Relaxed structures: Fm-3m NaCl(100) on Cmcm InBr(010)

5 cells of NaCl(100) on 4 of InBr(010), with [031] along [100]; the film is strained by +3.4% and +2.5% in the plane and −1.0% along its normal. The learned potential PET-MAD placed the film on the substrate, for up to three pairs of terminations. DFT then relaxed up to 6 Å on each side of the interface, with the rest of the substrate held and the rest of the film rigid, and the same atoms of each slab alone.

The interface (32 Br, 35 Cl, 32 In and 35 Na atoms), relaxed in r2SCAN+rVV10:
134
Lattice="8.9983 0 0 0 9.0797 0 0 0 56" pbc="T T F"
In 0.002 3.402 7.154
In 4.501 3.402 7.154
In 0.002 7.942 7.154
In 4.501 7.942 7.154
Br 2.249 1.142 7.742
Br 6.748 1.142 7.742
Br 2.249 5.682 7.742
Br 6.748 5.682 7.742
Br 0 3.412 10.145
Br 4.5 3.412 10.145
Br 0 7.952 10.145
Br 4.5 7.952 10.145
In 2.25 1.138 10.725
In 6.75 1.138 10.725
In 2.25 5.678 10.725
In 6.75 5.678 10.725
In 2.25 3.405 13.297
In 6.749 3.405 13.297
In 2.25 7.945 13.297
In 6.749 7.945 13.297
Br 0 1.135 13.89
Br 4.499 1.135 13.89
Br 0 5.675 13.89
Br 4.499 5.675 13.89
Br 2.25 3.405 16.282
Br 6.749 3.405 16.282
Br 2.25 7.945 16.282
Br 6.749 7.945 16.282
In 0 1.135 16.876
In 4.499 1.135 16.876
In 0 5.675 16.876
In 4.499 5.675 16.876
In 0 3.405 19.405
In 4.499 3.405 19.405
In 0 7.945 19.405
In 4.499 7.945 19.405
Br 2.25 1.135 19.998
Br 6.749 1.135 19.998
Br 2.25 5.675 19.998
Br 6.749 5.675 19.998
Br 0 3.405 22.39
Br 4.499 3.405 22.39
Br 0 7.945 22.39
Br 4.499 7.945 22.39
In 2.25 1.135 22.983
In 6.749 1.135 22.983
In 2.25 5.675 22.983
In 6.749 5.675 22.983
In 2.245 3.405 25.473
In 6.762 3.412 25.525
In 2.261 7.951 25.526
In 6.737 7.947 25.566
Br 8.964 1.093 26.122
Br 4.519 1.161 26.079
Br 4.502 5.65 26.066
Br 0.008 5.744 26.115
Br 2.193 3.385 28.37
Br 6.802 3.448 28.502
Br 2.291 7.981 28.523
Br 6.703 7.937 28.705
In 4.441 1.146 29.074
In 8.951 1.207 29.083
In 4.514 5.597 29.064
In 0.097 5.738 29.082
Cl 2.039 3.703 32.242
Na 6.551 8.226 32.227
Cl 3.827 0.034 32.272
Cl 7.403 1.881 32.259
Na 4.734 2.799 32.339
Na 8.331 4.578 32.339
Cl 5.665 5.505 32.276
Na 2.912 6.431 32.325
Cl 0.242 7.357 32.26
Na 1.144 0.975 32.351
Na 3.841 0.062 35.042
Na 7.424 1.872 35.036
Na 2.032 3.704 35.032
Na 5.635 5.524 35.044
Cl 2.929 6.422 35.05
Na 0.224 7.335 35.035
Cl 6.532 8.238 35.025
Cl 1.135 0.981 35.058
Cl 4.728 2.793 35.054
Cl 8.333 4.603 35.054
Cl 3.831 0.068 37.804
Na 1.131 0.976 37.804
Cl 7.43 1.884 37.804
Na 4.731 2.792 37.804
Cl 2.031 3.7 37.804
Na 8.33 4.608 37.804
Cl 5.631 5.516 37.804
Na 2.931 6.424 37.804
Cl 0.232 7.332 37.804
Na 6.53 8.24 37.804
Na 3.831 0.068 40.552
Cl 1.131 0.976 40.552
Na 7.43 1.884 40.552
Cl 4.731 2.792 40.552
Na 2.031 3.7 40.552
Cl 8.33 4.608 40.552
Na 5.631 5.516 40.552
Cl 2.931 6.424 40.552
Na 0.232 7.332 40.552
Cl 6.53 8.24 40.552
Cl 3.831 0.068 43.3
Na 1.131 0.976 43.3
Cl 7.43 1.884 43.3
Na 4.731 2.792 43.3
Cl 2.031 3.7 43.3
Na 8.33 4.608 43.3
Cl 5.631 5.516 43.3
Na 2.931 6.424 43.3
Cl 0.232 7.332 43.3
Na 6.53 8.24 43.3
Cl 1.131 0.974 46.04
Cl 4.731 2.79 46.04
Cl 8.33 4.606 46.04
Cl 2.931 6.422 46.04
Cl 6.53 8.238 46.04
Na 3.845 0.074 46.069
Na 7.444 1.89 46.069
Na 2.045 3.706 46.069
Na 5.644 5.522 46.069
Na 0.245 7.338 46.069
Na 1.137 0.976 48.749
Na 4.736 2.792 48.749
Na 8.336 4.607 48.749
Na 2.937 6.423 48.749
Na 6.536 8.239 48.749
Cl 3.834 0.065 48.85
Cl 7.434 1.881 48.85
Cl 2.035 3.697 48.85
Cl 5.634 5.513 48.85
Cl 0.235 7.329 48.85

The strained slab of Fm-3m NaCl(100) alone (35 Cl and 35 Na atoms), relaxed in r2SCAN+rVV10:
70
Lattice="8.9983 0 0 0 9.0797 0 0 0 30.24" pbc="T T F"
Cl 3.832 0.072 6.823
Cl 7.431 1.891 6.824
Cl 2.029 3.704 6.825
Cl 5.628 5.521 6.824
Cl 0.229 7.338 6.824
Na 1.137 0.98 6.922
Na 4.734 2.805 6.925
Na 8.323 4.606 6.925
Na 2.925 6.437 6.924
Na 6.537 8.244 6.928
Na 3.834 0.068 9.595
Cl 1.128 0.981 9.631
Na 7.433 1.887 9.597
Cl 4.728 2.796 9.633
Na 2.033 3.705 9.595
Cl 8.326 4.614 9.632
Na 5.629 5.523 9.596
Cl 2.929 6.43 9.632
Na 0.229 7.339 9.596
Cl 6.529 8.247 9.634
Cl 3.827 0.078 12.371
Na 1.128 0.986 12.371
Cl 7.427 1.894 12.371
Na 4.727 2.802 12.371
Cl 2.028 3.71 12.371
Na 8.327 4.618 12.371
Cl 5.627 5.526 12.371
Na 2.928 6.434 12.371
Cl 0.228 7.342 12.371
Na 6.527 8.249 12.371
Na 3.827 0.078 15.119
Cl 1.128 0.986 15.119
Na 7.427 1.894 15.119
Cl 4.727 2.802 15.119
Na 2.028 3.71 15.119
Cl 8.327 4.618 15.119
Na 5.627 5.526 15.119
Cl 2.928 6.434 15.119
Na 0.228 7.342 15.119
Cl 6.527 8.249 15.119
Cl 3.827 0.078 17.867
Na 1.128 0.986 17.867
Cl 7.427 1.894 17.867
Na 4.727 2.802 17.867
Cl 2.028 3.71 17.867
Na 8.327 4.618 17.867
Cl 5.627 5.526 17.867
Na 2.928 6.434 17.867
Cl 0.228 7.342 17.867
Na 6.527 8.249 17.867
Na 3.841 0.083 20.636
Cl 1.128 0.983 20.607
Na 7.441 1.899 20.636
Cl 4.727 2.799 20.607
Na 2.042 3.715 20.636
Cl 8.327 4.615 20.607
Na 5.641 5.531 20.636
Cl 2.928 6.431 20.607
Na 0.242 7.347 20.636
Cl 6.527 8.247 20.607
Na 1.134 0.985 23.316
Na 4.733 2.801 23.316
Na 8.332 4.617 23.316
Na 2.933 6.433 23.316
Na 6.533 8.249 23.316
Cl 3.831 0.074 23.417
Cl 7.43 1.89 23.417
Cl 2.031 3.706 23.417
Cl 5.63 5.522 23.417
Cl 0.232 7.338 23.417
